Relaxed crystal structures

AgAl5Se8 (F-43m), relaxed in r2SCAN:
{"group": "F-43m", "cell": {"a": 10.704}, "sites": [["Ag", "4a", 0, 0, 0], ["Al", "4c", 0.25, 0.25, 0.25], ["Al", "16e", 0.6321, 0.6321, 0.6321], ["Se", "16e", 0.3835, 0.3835, 0.3835], ["Se", "16e", 0.8641, 0.8641, 0.8641]]}

CuGa5S8 (F-43m), relaxed in r2SCAN:
{"group": "F-43m", "cell": {"a": 10.09}, "sites": [["Cu", "4a", 0, 0, 0], ["Ga", "4c", 0.25, 0.25, 0.25], ["Ga", "16e", 0.6318, 0.6318, 0.6318], ["S", "16e", 0.3829, 0.3829, 0.3829], ["S", "16e", 0.8694, 0.8694, 0.8694]]}

AgGa5S8 (F-43m), relaxed in r2SCAN:
{"group": "F-43m", "cell": {"a": 10.256}, "sites": [["Ag", "4a", 0, 0, 0], ["Ga", "4c", 0.25, 0.25, 0.25], ["Ga", "16e", 0.6321, 0.6321, 0.6321], ["S", "16e", 0.3829, 0.3829, 0.3829], ["S", "16e", 0.8642, 0.8642, 0.8642]]}

LiIn5S8 (F-43m), relaxed in r2SCAN:
{"group": "F-43m", "cell": {"a": 10.815}, "sites": [["Li", "4a", 0, 0, 0], ["In", "4c", 0.25, 0.25, 0.25], ["In", "16e", 0.6315, 0.6315, 0.6315], ["S", "16e", 0.384, 0.384, 0.384], ["S", "16e", 0.8698, 0.8698, 0.8698]]}

CuAl5Se8 (F-43m), relaxed in r2SCAN:
{"group": "F-43m", "cell": {"a": 10.544}, "sites": [["Cu", "4a", 0, 0, 0], ["Al", "4c", 0.25, 0.25, 0.25], ["Al", "16e", 0.632, 0.632, 0.632], ["Se", "16e", 0.3835, 0.3835, 0.3835], ["Se", "16e", 0.8688, 0.8688, 0.8688]]}
